Relaxed crystal structures

Zn2VN3 (Cmc21), relaxed in HSE06:
{"group": "Cmc2_1", "cell": {"a": 9.494, "b": 5.575, "c": 5.222}, "sites": [["Zn", "8b", 0.1659, 0.1646, 0], ["V", "4a", 0, 0.337, 0.4893], ["N", "4a", 0, 0.3586, 0.8445], ["N", "8b", 0.1507, 0.1821, 0.3903]]}
